Relaxed structures from a DFT study of an O vacancy near the interface of amorphous ZrO2 on amorphous SiO2

They can include metastable forms and reference structures, such as a clean host or a free molecule. Learned potentials proposed many of the starting structures, and made any amorphous part.

A periodic cell (O149Si35Zr40, charge +2), relaxed in HSE06:
224
Lattice="11 0 0 0 11 0 0 0 24.5741" pbc="T T T"
O 7.035 3.664 0.136
Zr 8.038 7.371 0.093
Si 8.012 2.353 0.209
Zr 3.246 10.737 0.291
O 0.727 8.645 0.457
O 1.183 3.288 0.601
Zr 4.328 7.585 0.95
O 7.065 1.222 0.964
O 9.326 2.808 1.086
Zr 10.62 4.701 1.163
O 6.24 8.02 1.284
Zr 10.772 10.247 1.254
O 1.544 0.244 1.367
O 8.733 5.777 1.358
O 9.018 8.695 1.457
Zr 7.305 10.078 1.538
O 3.955 0.836 1.92
O 9.121 0.159 2.046
O 3.351 9.225 1.996
Zr 2.241 2.13 2.103
O 0.599 5.963 2.397
O 4.192 3.304 2.454
O 3.423 6.67 2.53
Zr 5.695 1.927 2.682
O 7.414 2.971 2.985
Zr 7.828 4.957 3.009
O 0.237 9.088 2.999
O 5.859 10.811 2.963
O 0.298 1.743 3.082
Zr 9.333 1.941 3.135
O 9.806 4.202 3.247
Zr 1.724 7.686 3.332
O 7.632 9.241 3.409
O 1.826 3.694 3.473
O 5.875 5.447 3.55
Zr 9.396 8.301 3.542
Zr 3.826 4.932 3.625
Zr 3.712 10.48 3.578
O 2.617 1.096 4.017
O 8.257 6.644 4.103
Zr 0.357 5.095 4.408
O 8.305 0.645 4.455
O 10.944 7.164 4.627
O 2.765 8.817 4.634
O 5.455 1.736 4.672
O 2.224 6.05 4.708
Zr 6.73 10.234 4.91
Zr 1.194 2.122 5.066
O 10.036 2.454 5.274
O 4.728 10.258 5.275
O 3.939 3.974 5.429
O 7.533 4.452 5.392
Zr 6.561 6.335 5.428
O 6.198 8.306 5.494
O 9.325 9.012 5.502
O 0.373 0.272 5.702
O 4.566 6.39 5.813
O 1.29 3.99 5.921
O 10.131 5.353 6.116
Zr 9.318 0.454 6.178
Zr 4.225 8.464 6.275
Zr 4.55 2.256 6.366
Zr 8.933 3.734 6.529
Zr 9.911 7.348 6.528
O 2.523 1.736 6.723
Zr 2.811 5.271 6.702
O 7.42 10.711 6.786
O 7.915 6.72 7.065
Zr 1.059 10.169 7.186
O 8.48 1.906 7.274
O 0.597 8.166 7.34
O 3.005 9.866 7.324
O 5.002 0.649 7.629
O 6.031 2.935 7.68
O 3.2 7.102 7.728
O 10.04 10.453 7.861
O 3.501 3.807 8.072
O 5.173 8.768 8.109
O 1.276 5.56 8.184
Zr 6.905 0.997 8.312
O 0.127 2.979 8.276
O 8.865 4.356 8.496
Zr 1.953 2.309 8.639
O 5.682 5.857 8.674
O 1.254 0.348 8.811
Zr 7.761 6.021 8.989
O 9.846 6.655 8.977
Zr 4.07 10.497 9.038
Zr 1.596 7.395 9.142
Zr 10.839 4.648 9.317
Zr 5.225 3.886 9.35
Zr 4.601 7.423 9.428
O 6.247 10.47 9.649
O 3.532 1.485 9.67
O 3.051 8.791 9.731
O 8.543 1.128 9.766
Zr 10.311 10.871 9.83
O 0.294 8.871 9.935
O 6.065 2.19 10.227
O 3.161 6.252 10.244
O 7.023 4.547 10.28
O 7.85 7.47 10.427
O 1.409 3.663 10.504
Zr 8.047 2.848 10.766
O 0.64 6.305 10.777
Zr 9.966 7.669 10.774
O 9.818 3.843 11.035
O 9.165 9.573 10.962
O 0.052 1.108 11.109
O 4.078 3.851 11.112
Zr 7.154 9.478 11.092
O 5.222 8.372 11.268
O 4.078 10.703 11.367
Zr 4.241 1.818 11.607
Zr 2.512 5.106 11.708
Zr 0.236 2.752 12.078
Si 4.255 9.338 12.202
O 7.256 10.881 12.396
O 2.423 2.08 12.513
O 8.006 2.362 12.645
O 9.84 7.187 12.946
O 2.919 8.71 12.858
O 5.506 1.701 13.094
O 7.342 8.195 13.249
Si 7.037 1.217 13.275
O 1.006 4.406 13.265
O 3.46 5.92 13.266
O 5.17 9.659 13.525
O 0.327 1.876 13.887
Si 8.451 7.235 13.921
O 2.105 10.904 13.929
Si 1.873 1.478 13.95
O 0.759 8.71 14.249
Si 2.242 9.352 14.2
O 7.822 5.836 14.342
Si 6.131 8.666 14.333
Si 10.756 7.517 14.422
O 9.676 4.109 14.527
Si 4.323 6.02 14.618
O 5.377 7.288 14.636
Si 0.248 4.562 14.725
O 7.426 0.93 14.805
O 5.072 4.591 14.806
O 0.397 6.18 14.95
O 2.752 2.176 15.078
O 9.339 7.889 15.128
Si 8.409 4.692 15.377
O 6.985 9.422 15.471
O 3.046 9.136 15.574
O 7.198 3.759 15.912
O 3.481 6.241 15.994
Si 7.666 10.853 15.964
O 0.738 3.896 16.096
Si 5.577 3.835 16.157
O 4.919 2.37 16.421
O 9.228 10.891 16.408
Si 3.367 1.915 16.548
O 9.106 5.391 16.64
O 3.025 0.393 16.933
O 0.285 1.422 17.037
Si 3.313 9.819 17.036
O 6.913 0.254 17.319
Si 0.904 2.9 17.371
O 5.046 4.714 17.425
Si 4.168 6.087 17.462
O 4.836 9.79 17.484
Si 9.985 0.649 17.641
O 2.507 2.803 17.595
O 5.248 7.243 17.768
O 2.471 8.969 18.107
Si 8.931 5.701 18.212
Si 6.092 10.305 18.316
O 9.132 1.812 18.406
O 7.607 6.527 18.424
O 3.03 6.352 18.582
O 0.173 3.404 18.729
O 10.195 6.557 18.702
O 6.899 8.982 18.769
O 10.34 10.569 18.792
Si 6.411 7.449 18.866
O 8.738 4.329 19.016
Si 2.618 7.802 19.233
Si 9.677 3.062 19.291
O 5.825 0.165 19.648
O 1.202 7.649 19.922
Si 10.671 7.242 20.079
Si 9.829 10.197 20.291
O 5.945 7.045 20.363
O 3.684 8.285 20.368
O 9.845 8.592 20.429
O 8.327 10.724 20.559
Si 6.9 0.432 20.827
O 9.591 2.784 20.894
O 7.109 2.014 20.999
O 10.477 6.166 21.283
Si 4.724 7.487 21.332
O 10.832 10.909 21.357
Si 8.264 2.773 21.833
O 3.921 6.224 21.938
O 7.734 4.246 22.225
O 6.247 10.878 22.186
O 5.361 8.425 22.515
O 1.059 7.51 22.737
Si 0.394 0.327 22.802
O 0.972 1.857 22.821
Si 10.692 6.588 22.833
O 2.573 4.086 23.025
O 5.166 4.18 22.968
Si 3.85 5.112 23.125
O 1.69 10.274 23.136
Si 6.07 9.7 23.237
O 8.479 2.001 23.262
O 9.443 7.454 23.335
Si 6.664 4.581 23.399
Si 1.584 8.666 23.692
Si 1.927 2.792 23.757
O 6.771 6.12 23.801
O 10.844 5.383 23.911
O 10.403 0.016 24.011
O 7.458 9.35 24.015
O 3.147 8.623 24.115
O 3.027 1.782 24.404
O 3.9 5.92 24.523
O 5.193 10.242 24.506

A periodic cell (O149Si35Zr40, charge +1, net moment 1 μB), relaxed in HSE06:
224
Lattice="11 0 0 0 11 0 0 0 24.5741" pbc="T T T"
O 7.02 3.713 0.087
Zr 8.033 7.392 0.096
Si 7.986 2.403 0.204
Zr 3.273 10.789 0.266
O 0.734 8.729 0.476
O 1.195 3.294 0.568
Zr 4.323 7.608 0.926
O 7.036 1.285 0.963
O 9.295 2.842 1.092
Zr 10.616 4.681 1.155
O 6.229 8.031 1.232
O 1.579 0.302 1.305
Zr 10.777 10.362 1.271
O 9.012 8.759 1.392
O 8.722 5.878 1.473
Zr 7.252 10.119 1.495
O 3.955 0.904 1.917
O 9.051 0.168 2.015
O 3.363 9.274 1.956
Zr 2.222 2.153 2.108
O 0.646 5.923 2.316
O 3.447 6.71 2.522
O 4.183 3.391 2.557
Zr 5.661 1.982 2.748
O 0.208 1.606 3.01
O 7.381 3.05 3.012
O 0.209 9.152 2.958
O 5.826 10.826 2.966
Zr 9.267 1.933 3.128
O 9.815 4.186 3.24
Zr 7.886 5.019 3.152
Zr 1.681 7.71 3.266
O 7.536 9.174 3.318
Zr 9.347 8.331 3.411
O 1.644 3.585 3.466
Zr 3.707 10.492 3.555
Zr 3.958 5.075 3.727
O 5.958 5.512 3.658
O 2.553 1.062 3.989
O 8.329 6.69 4.313
O 8.198 0.638 4.41
Zr 0.385 5.066 4.351
O 10.936 7.183 4.448
O 2.72 8.811 4.572
O 5.358 1.721 4.693
O 2.203 6.033 4.671
Zr 6.696 10.146 4.885
Zr 1.122 2.056 5.039
O 9.983 2.387 5.244
O 9.258 9.123 5.33
O 4.694 10.192 5.265
O 3.851 3.902 5.417
O 7.609 4.452 5.495
O 6.182 8.224 5.526
O 0.269 0.225 5.687
O 4.515 6.313 5.654
Zr 6.565 6.267 5.657
O 1.226 3.928 5.896
O 10.164 5.369 6.023
Zr 9.198 0.442 6.148
Zr 9.833 7.374 6.249
Zr 4.159 8.39 6.227
Zr 4.442 2.203 6.411
Zr 9.057 3.708 6.598
O 2.406 1.64 6.716
Zr 2.732 5.17 6.675
O 7.311 10.716 6.752
O 8.081 6.792 7.131
Zr 0.885 10.162 7.209
O 8.388 1.909 7.269
O 0.417 8.116 7.269
O 2.799 9.68 7.444
O 3.162 7.014 7.545
O 4.88 0.56 7.629
O 5.89 2.884 7.696
O 9.876 10.389 7.827
O 5.095 8.728 8.002
O 3.398 3.708 8.052
O 1.18 5.576 8.124
O 0.077 3.038 8.24
Zr 6.768 1.002 8.314
O 5.792 5.761 8.274
O 8.911 4.362 8.507
Zr 1.859 2.247 8.639
O 0.995 0.39 8.789
Zr 1.701 7.446 8.88
Zr 7.754 6.011 9.018
Zr 4.009 10.36 9.062
Zr 5.109 3.993 9.372
Zr 10.851 4.65 9.427
Zr 4.919 7.372 9.468
O 3.38 1.302 9.664
O 6.08 10.447 9.684
O 8.426 1.078 9.758
O 9.639 6.428 9.805
O 3.207 8.509 9.783
O 0.442 8.924 9.822
Zr 10.14 10.812 9.816
O 6.963 7.587 9.962
O 3.792 5.802 10.08
O 5.982 2.197 10.18
O 6.932 4.574 10.287
O 1.401 3.592 10.495
O 1.11 6.319 10.607
Zr 7.973 2.843 10.754
O 9.086 9.278 10.823
O 9.817 3.704 11.056
Zr 10.476 7.738 11.066
Zr 7.052 9.397 11.084
O 10.87 0.971 11.18
O 4.014 3.653 11.173
O 5.146 8.336 11.443
O 3.903 10.58 11.422
Zr 4.192 1.672 11.575
Zr 2.621 5.096 11.603
Zr 0.261 2.641 12.091
O 7.316 10.878 12.318
Si 4.19 9.296 12.35
O 2.37 1.889 12.532
O 7.878 2.396 12.625
O 0.243 7.596 12.845
O 5.447 1.565 13.076
O 7.319 8.208 13.145
O 2.921 8.682 13.148
Si 7.002 1.164 13.235
O 0.989 4.348 13.239
O 3.485 5.905 13.199
Si 8.459 7.129 13.605
O 5.21 9.716 13.575
O 0.306 1.847 13.933
Si 1.843 1.401 14.017
O 7.778 5.826 14.247
O 1.99 10.829 14.157
Si 6.174 8.657 14.302
Si 0.067 7.523 14.44
O 9.653 4.123 14.549
Si 2.341 9.33 14.533
Si 4.342 6.032 14.555
O 5.409 7.276 14.55
Si 0.249 4.52 14.705
O 9.473 7.826 14.653
O 7.444 0.875 14.755
O 5.069 4.598 14.774
O 0.409 6.092 15.044
O 2.769 2.13 15.095
O 1.011 8.627 15.095
Si 8.389 4.761 15.342
O 7.058 9.353 15.458
O 3.422 9.277 15.726
O 7.21 3.797 15.898
O 3.535 6.311 15.947
Si 7.662 10.818 15.934
O 0.7 3.797 16.07
Si 5.595 3.88 16.134
O 4.954 2.42 16.414
O 9.202 10.875 16.445
Si 3.413 1.96 16.565
O 8.977 5.573 16.599
O 3.164 0.469 17.085
O 0.328 1.356 17.075
O 6.804 0.235 17.225
Si 3.39 9.897 17.22
Si 0.923 2.86 17.361
O 5.064 4.767 17.395
Si 4.273 6.191 17.396
O 2.527 2.854 17.584
O 5.462 7.261 17.625
Si 10.013 0.597 17.66
O 4.788 9.733 17.935
O 2.366 9.067 18.147
Si 8.941 5.704 18.202
Si 6.18 10.33 18.386
O 9.169 1.743 18.46
O 3.187 6.519 18.546
O 0.21 3.366 18.727
O 7.688 6.518 18.695
O 10.248 6.494 18.695
O 7.065 9.022 18.739
O 10.354 10.501 18.797
O 8.766 4.262 18.879
Si 6.485 7.514 18.852
Si 2.613 7.886 19.238
Si 9.713 3.041 19.275
O 5.987 0.234 19.686
O 1.231 7.553 19.923
Si 10.693 7.192 20.074
O 5.855 7.192 20.304
Si 9.885 10.162 20.313
O 3.597 8.413 20.427
O 9.894 8.556 20.442
O 8.411 10.717 20.667
Si 7.009 0.479 20.892
O 9.648 2.86 20.894
O 7.198 2.063 21.012
O 10.488 6.144 21.3
Si 4.672 7.591 21.32
O 10.912 10.897 21.339
Si 8.332 2.846 21.844
O 3.907 6.298 21.917
O 7.773 4.314 22.204
O 6.284 10.96 22.229
O 5.346 8.505 22.5
Si 0.431 0.356 22.788
O 1.004 1.887 22.786
Si 10.677 6.607 22.84
O 1.041 7.537 22.771
O 5.178 4.242 22.886
O 2.582 4.128 22.996
Si 3.856 5.162 23.084
O 1.72 10.307 23.134
Si 6.085 9.746 23.236
O 8.518 2.068 23.271
O 9.427 7.477 23.32
Si 6.669 4.632 23.354
Si 1.96 2.82 23.726
Si 1.582 8.707 23.706
O 6.772 6.166 23.764
O 10.796 5.395 23.916
O 10.427 0.069 23.992
O 7.47 9.371 23.993
O 3.154 8.651 24.098
O 3.078 1.817 24.343
O 3.911 5.944 24.493
O 5.235 10.281 24.529

A periodic cell (O149Si35Zr40, charge +1, net moment 1 μB), relaxed in HSE06:
224
Lattice="11 0 0 0 11 0 0 0 24.5741" pbc="T T T"
O 7.051 3.646 0.13
Zr 8.049 7.36 0.123
Si 8.031 2.337 0.208
Zr 3.263 10.731 0.282
O 0.748 8.64 0.471
O 1.198 3.278 0.593
O 7.08 1.204 0.946
Zr 4.338 7.582 0.943
O 9.344 2.789 1.083
Zr 10.625 4.682 1.169
O 6.25 8.018 1.281
Zr 10.786 10.242 1.276
O 1.556 0.24 1.359
O 8.743 5.755 1.357
O 9.028 8.68 1.477
Zr 7.327 10.073 1.551
O 3.964 0.842 1.909
O 3.395 9.241 1.95
O 9.128 0.151 2.051
Zr 2.248 2.128 2.111
O 0.607 5.941 2.386
O 4.195 3.308 2.465
O 3.427 6.678 2.517
Zr 5.697 1.922 2.676
O 5.871 10.803 2.947
O 7.424 2.952 2.966
Zr 7.836 4.939 3.023
O 0.241 9.083 3.012
O 0.296 1.707 3.079
Zr 9.339 1.932 3.152
O 9.82 4.181 3.241
Zr 1.705 7.655 3.333
O 7.649 9.246 3.429
O 1.8 3.667 3.469
O 5.896 5.437 3.518
Zr 3.871 4.959 3.637
Zr 9.408 8.299 3.591
Zr 3.716 10.469 3.56
O 2.621 1.085 4.009
O 8.263 6.639 4.095
Zr 0.366 5.068 4.416
O 8.314 0.638 4.467
O 10.956 7.136 4.627
O 2.766 8.81 4.582
O 5.468 1.715 4.656
O 2.23 6.031 4.693
Zr 6.724 10.233 4.918
Zr 1.193 2.107 5.067
O 4.726 10.239 5.248
O 10.031 2.461 5.284
O 7.558 4.433 5.344
O 3.94 3.947 5.402
Zr 6.601 6.329 5.453
O 6.216 8.293 5.48
O 9.354 8.983 5.544
O 0.349 0.266 5.693
O 4.579 6.356 5.714
O 1.307 3.973 5.917
O 10.16 5.325 6.141
Zr 9.307 0.46 6.203
Zr 4.222 8.429 6.241
Zr 4.545 2.239 6.349
Zr 8.921 3.738 6.552
Zr 9.934 7.312 6.596
O 2.514 1.702 6.704
Zr 2.841 5.253 6.69
O 7.42 10.705 6.79
O 7.953 6.663 7.043
Zr 1.046 10.156 7.173
O 8.474 1.906 7.298
O 0.65 8.158 7.338
O 2.979 9.843 7.269
O 4.983 0.635 7.57
O 6.035 2.916 7.643
O 3.232 7.086 7.644
O 10.049 10.448 7.878
O 3.506 3.762 8.037
O 5.152 8.804 8.016
O 0.144 2.957 8.244
O 1.321 5.549 8.181
Zr 6.861 1 8.309
O 8.898 4.318 8.524
O 5.681 5.771 8.544
Zr 1.969 2.283 8.625
O 1.299 0.307 8.822
O 9.852 6.737 8.906
Zr 3.999 10.493 8.984
Zr 7.776 6.058 9.055
Zr 1.749 7.396 9.101
Zr 5.239 3.905 9.313
Zr 10.86 4.621 9.27
Zr 4.869 7.468 9.445
O 3.559 1.483 9.65
O 3.171 8.756 9.714
O 6.08 10.531 9.655
O 8.505 1.019 9.773
O 6.945 7.691 9.895
O 0.397 8.844 9.948
Zr 10.291 10.743 9.851
O 6.099 2.196 10.181
O 3.329 6.255 10.217
O 7.029 4.547 10.294
O 1.457 3.62 10.454
Zr 8.09 2.837 10.703
O 0.769 6.249 10.751
Zr 10.142 7.54 10.815
O 9.062 9.304 10.794
O 9.883 3.792 11.002
Zr 7.041 9.481 11.005
O 10.981 1.025 11.126
O 4.105 3.834 11.091
O 5.162 8.44 11.414
O 3.973 10.741 11.451
Zr 4.277 1.807 11.583
Zr 2.58 5.121 11.637
Zr 0.296 2.709 12.023
Si 4.197 9.4 12.301
O 7.268 10.842 12.387
O 2.447 2.053 12.511
O 8.041 2.334 12.578
O 2.871 8.728 12.945
O 9.851 7.175 12.977
O 5.549 1.709 13.068
Si 7.075 1.199 13.231
O 0.998 4.403 13.223
O 3.47 5.919 13.245
O 7.333 8.188 13.235
O 5.121 9.72 13.629
O 0.345 1.91 13.877
Si 8.435 7.228 13.915
Si 1.885 1.494 13.958
O 2.06 10.916 14.017
O 7.81 5.825 14.334
O 0.712 8.722 14.342
Si 6.13 8.687 14.322
Si 2.193 9.364 14.279
O 9.667 4.103 14.519
Si 10.735 7.5 14.466
Si 4.327 6.034 14.596
O 5.377 7.303 14.626
Si 0.249 4.541 14.68
O 7.471 0.935 14.772
O 5.077 4.605 14.804
O 0.397 6.158 14.951
O 2.773 2.194 15.081
O 9.306 7.86 15.15
Si 8.41 4.692 15.369
O 7.011 9.423 15.459
O 3.001 9.142 15.648
O 7.2 3.764 15.919
Si 7.681 10.86 15.937
O 3.486 6.257 15.977
O 0.735 3.885 16.065
Si 5.581 3.854 16.154
O 4.926 2.392 16.438
O 9.238 10.889 16.411
Si 3.373 1.942 16.556
O 9.107 5.39 16.636
O 3.035 0.426 16.969
O 0.293 1.426 17.035
Si 3.304 9.851 17.082
O 6.911 0.268 17.284
Si 0.901 2.914 17.351
O 5.05 4.739 17.421
Si 4.178 6.117 17.442
O 4.834 9.802 17.503
Si 9.996 0.65 17.637
O 2.503 2.835 17.592
O 5.268 7.264 17.743
Si 8.936 5.701 18.205
O 2.466 9.025 18.176
Si 6.108 10.324 18.299
O 9.137 1.809 18.404
O 7.625 6.546 18.424
O 3.046 6.392 18.567
O 0.164 3.422 18.707
O 10.207 6.543 18.705
Si 6.423 7.468 18.849
O 6.915 9 18.754
O 10.365 10.575 18.79
O 8.727 4.328 19.008
Si 9.676 3.068 19.281
Si 2.624 7.82 19.256
O 5.851 0.187 19.631
O 1.212 7.623 19.939
Si 10.675 7.231 20.084
O 5.95 7.058 20.342
Si 9.849 10.197 20.285
O 3.688 8.289 20.397
O 9.857 8.59 20.415
O 8.348 10.729 20.54
Si 6.923 0.433 20.817
O 9.602 2.792 20.884
O 7.127 2.015 21.001
O 10.468 6.163 21.29
Si 4.743 7.482 21.337
O 10.841 10.901 21.362
Si 8.281 2.775 21.835
O 3.947 6.207 21.928
O 7.746 4.247 22.225
O 6.276 10.857 22.167
O 5.393 8.409 22.515
O 1.051 7.505 22.743
Si 0.399 0.315 22.813
O 0.974 1.847 22.822
Si 10.687 6.58 22.844
O 2.585 4.074 23.012
O 5.182 4.169 22.968
Si 3.864 5.1 23.122
O 1.696 10.263 23.136
Si 6.096 9.691 23.234
O 8.504 1.999 23.256
O 9.44 7.448 23.344
Si 6.678 4.575 23.405
Si 1.592 8.656 23.698
Si 1.94 2.782 23.753
O 6.78 6.11 23.813
O 10.844 5.368 23.908
O 7.477 9.345 24.022
O 10.41 10.998 24.02
O 3.16 8.606 24.092
O 3.045 1.772 24.382
O 3.905 5.91 24.514
O 5.201 10.248 24.475

A periodic cell (O149Si35Zr40), relaxed in HSE06:
224
Lattice="11 0 0 0 11 0 0 0 24.5741" pbc="T T T"
O 7.023 3.706 0.077
Zr 8.024 7.387 0.119
Si 7.993 2.401 0.198
Zr 3.277 10.786 0.278
O 0.733 8.731 0.498
O 1.186 3.298 0.58
O 7.044 1.28 0.947
Zr 4.311 7.601 0.94
O 9.293 2.839 1.098
Zr 10.595 4.68 1.172
O 6.217 8.031 1.229
O 1.579 0.298 1.312
Zr 10.776 10.366 1.305
O 9.008 8.755 1.401
O 8.703 5.887 1.514
Zr 7.253 10.124 1.503
O 3.953 0.907 1.927
O 9.039 0.164 2.026
O 3.389 9.288 1.95
Zr 2.211 2.147 2.124
O 0.631 5.911 2.327
O 3.435 6.711 2.534
O 4.168 3.393 2.57
Zr 5.651 1.984 2.769
O 0.192 1.578 3.008
O 7.373 3.045 3.022
O 0.194 9.139 2.977
O 5.835 10.829 2.973
Zr 9.258 1.928 3.148
Zr 7.872 5.018 3.211
O 9.805 4.175 3.253
Zr 1.663 7.692 3.292
O 7.523 9.15 3.318
Zr 9.331 8.307 3.425
O 1.618 3.566 3.478
Zr 3.712 10.49 3.567
O 5.944 5.505 3.699
Zr 3.948 5.071 3.754
O 2.539 1.049 3.993
O 8.192 0.622 4.419
Zr 0.37 5.049 4.376
O 8.329 6.68 4.357
O 10.923 7.166 4.465
O 2.715 8.813 4.565
O 5.327 1.724 4.698
O 2.187 6.027 4.677
Zr 6.702 10.111 4.902
Zr 1.118 2.042 5.064
O 9.981 2.376 5.253
O 9.237 9.11 5.338
O 4.704 10.175 5.265
O 3.84 3.899 5.428
O 7.612 4.441 5.508
O 6.173 8.19 5.541
O 0.268 0.208 5.702
Zr 6.536 6.239 5.739
O 4.484 6.304 5.685
O 1.224 3.923 5.901
O 10.156 5.354 6.056
Zr 9.195 0.418 6.16
Zr 4.137 8.386 6.249
Zr 9.817 7.358 6.274
Zr 4.432 2.203 6.441
Zr 9.053 3.683 6.635
O 2.398 1.64 6.726
Zr 2.722 5.174 6.706
O 7.308 10.687 6.762
O 8.072 6.776 7.155
Zr 0.887 10.144 7.23
O 8.369 1.885 7.258
O 0.415 8.105 7.264
O 2.81 9.707 7.422
O 4.876 0.553 7.634
O 3.12 7.029 7.561
O 5.888 2.876 7.71
O 9.871 10.384 7.839
O 5.084 8.719 8.005
O 3.395 3.694 8.056
O 1.179 5.554 8.128
O 0.062 3.025 8.202
O 5.795 5.754 8.241
Zr 6.762 0.978 8.337
O 8.861 4.295 8.55
Zr 1.843 2.232 8.667
O 1.002 0.375 8.806
Zr 1.646 7.433 8.93
Zr 7.759 6.012 9.056
Zr 4.013 10.353 9.082
Zr 5.102 3.989 9.383
Zr 10.839 4.626 9.417
Zr 4.891 7.364 9.472
O 3.384 1.295 9.671
O 9.693 6.433 9.669
O 6.063 10.438 9.699
O 8.424 1.085 9.753
O 3.175 8.511 9.77
O 0.394 8.9 9.827
Zr 10.144 10.76 9.838
O 6.932 7.584 9.944
O 3.779 5.786 10.076
O 5.978 2.197 10.188
O 6.904 4.586 10.303
O 1.392 3.549 10.473
O 1.081 6.255 10.619
Zr 7.98 2.852 10.736
O 9.067 9.268 10.812
O 9.824 3.709 11.06
Zr 10.414 7.653 11.143
Zr 7.06 9.364 11.129
O 10.854 0.963 11.186
O 4.003 3.644 11.179
O 5.109 8.323 11.431
O 3.903 10.579 11.451
Zr 4.205 1.664 11.586
Zr 2.603 5.081 11.624
Zr 0.253 2.625 12.096
O 7.328 10.906 12.286
Si 4.206 9.294 12.379
O 2.373 1.891 12.535
O 7.896 2.408 12.611
O 0.431 7.627 12.8
O 5.465 1.577 13.084
O 7.319 8.217 13.072
Si 7.023 1.175 13.223
O 1.007 4.345 13.225
O 3.489 5.923 13.181
O 2.951 8.688 13.193
Si 8.568 7.083 13.282
O 5.26 9.7 13.573
O 0.314 1.849 13.943
Si 1.853 1.408 14.023
O 7.806 5.87 14.122
O 2.005 10.84 14.171
Si 6.25 8.623 14.268
Si 0.071 7.549 14.371
Si 4.352 6.054 14.535
O 5.435 7.273 14.545
O 9.481 7.813 14.484
O 9.669 4.164 14.553
Si 2.33 9.335 14.555
O 7.48 0.867 14.737
Si 0.258 4.559 14.692
O 5.038 4.6 14.751
O 0.442 6.125 15.009
O 2.785 2.136 15.098
O 0.986 8.652 15.098
Si 8.378 4.869 15.259
O 7.107 9.335 15.439
O 7.219 3.876 15.848
O 3.402 9.293 15.759
O 3.547 6.344 15.93
Si 7.69 10.799 15.909
O 0.719 3.826 16.056
Si 5.613 3.913 16.105
O 4.981 2.448 16.408
O 9.224 10.875 16.447
Si 3.441 1.986 16.564
O 8.93 5.679 16.551
O 3.209 0.501 17.112
O 0.347 1.375 17.063
O 6.812 0.214 17.194
Si 3.394 9.922 17.242
Si 0.939 2.885 17.341
O 5.072 4.792 17.373
Si 4.292 6.222 17.372
Si 10.036 0.608 17.649
O 2.543 2.881 17.575
O 5.497 7.271 17.614
O 4.792 9.726 17.956
Si 8.936 5.734 18.152
O 2.361 9.116 18.185
Si 6.194 10.33 18.37
O 9.184 1.745 18.452
O 3.211 6.563 18.527
O 0.224 3.379 18.713
O 7.705 6.523 18.748
O 10.253 6.495 18.68
O 7.078 9.028 18.749
O 8.776 4.267 18.785
O 10.391 10.523 18.797
Si 6.497 7.52 18.856
Si 9.717 3.063 19.238
Si 2.615 7.906 19.242
O 6.013 0.255 19.66
O 1.238 7.532 19.919
Si 10.694 7.189 20.062
O 5.839 7.203 20.299
Si 9.907 10.172 20.304
O 9.912 8.566 20.425
O 3.582 8.422 20.451
O 8.432 10.73 20.65
Si 7.026 0.481 20.876
O 9.636 2.906 20.862
O 7.203 2.065 21.017
O 10.479 6.155 21.3
Si 4.664 7.594 21.327
O 10.916 10.898 21.354
Si 8.335 2.864 21.833
O 3.903 6.295 21.922
O 7.759 4.325 22.194
O 6.302 10.939 22.204
O 5.345 8.499 22.508
Si 0.425 0.352 22.809
O 0.993 1.886 22.803
Si 10.656 6.612 22.846
O 1.021 7.542 22.788
O 5.17 4.24 22.89
O 2.573 4.125 23.001
Si 3.848 5.16 23.089
Si 6.089 9.745 23.232
O 1.716 10.305 23.15
O 8.542 2.091 23.261
O 9.403 7.479 23.322
Si 6.663 4.632 23.354
Si 1.951 2.82 23.742
Si 1.573 8.706 23.725
O 6.766 6.162 23.776
O 10.768 5.4 23.926
O 10.423 0.061 24.013
O 7.466 9.369 24.002
O 3.147 8.643 24.106
O 3.072 1.819 24.353
O 3.9 5.937 24.5
O 5.232 10.302 24.507
